Relaxed surfaces of ThP2N4 (C2)

Miller indices refer to the conventional cell with roughly a = 8.9 Å, b = 6.1 Å, c = 7.4 Å, beta = 121.4°. A slab's termination, or an adsorbate's site, needn't be the most stable one. Unless it was free, the lattice is the bulk crystal's, which may come from another functional.

A (31-2) slab (40 N, 20 P and 10 Th atoms), relaxed in r2SCAN with the first 22 atoms held:
70
Lattice="7.0497 0 0 -3.4451 9.5002 0 0 0 28.0884" pbc="T T F"
Th 1.934 9.258 11.901
N 6.251 1.887 12.449
N 0.024 5.213 12.359
P 1.566 5.18 12.597
N 2.468 6.639 12.618
N 4.503 3.837 12.917
N -0.469 8.427 12.995
N -2.228 6.581 13.714
Th 1.701 0.897 13.796
N 3.264 8.861 13.937
P 3.286 3.286 14.001
N 2.034 4.435 14.023
P 3.252 7.144 14.044
P -0.904 7.417 14.311
Th -0.702 4.39 14.455
N 4.437 0.345 14.912
N 0.17 6.52 15.002
P 5.98 0.312 15.151
N -0.168 1.771 15.171
N 3.945 3.559 15.548
N -1.578 8.47 15.471
N 2.186 1.713 16.268
N 0.527 8.375 7.861
N -0.49 3.619 8.003
N 3.81 3.318 8.429
P -2.554 7.795 8.493
N -2.057 9.365 8.672
Th 3.766 0.808 8.767
P 5.299 3.563 8.867
Th 1.54 4.225 8.87
N -1.392 6.812 9.02
P 0.266 7.41 9.074
N 1.288 6.274 9.421
N 6.065 0.618 9.786
P 0.601 0.618 9.911
N 1.499 2.042 9.999
N 0.1 8.497 10.438
N 5.486 3.726 10.495
N 3.797 1.817 11.31
N 2.316 4.246 11.297
N -2.422 9.278 11.343
Th 4.577 5.723 11.362
P 2.229 2.53 11.455
P -1.146 8.158 11.479
P 5.115 2.721 11.788
Th 2.621 5.611 16.398
N 0.584 3.882 16.497
P 0.614 2.183 16.598
P -2.759 7.975 16.612
N 2.939 9.046 16.598
P 3.421 2.631 16.84
Th 0.297 8.834 17.032
N 4.376 1.631 17.647
N -1.6 4.861 17.712
P -0.08 4.583 17.857
N 2.889 3.755 17.959
N 0.862 5.963 18.037
N -1.964 8.349 18.017
N 3.095 6.773 18.705
Th 6.673 0.995 19.055
N 0.333 3.531 19.105
N 0.948 9.301 19.274
P 3.864 1.314 19.375
P 2.004 3.36 19.37
P 1.678 6.41 19.421
N 2.227 1.694 19.525
P -2.649 7.765 19.507
Th 4.663 4.653 19.811
N 4.907 2.259 20.142
N -1.791 6.696 20.307
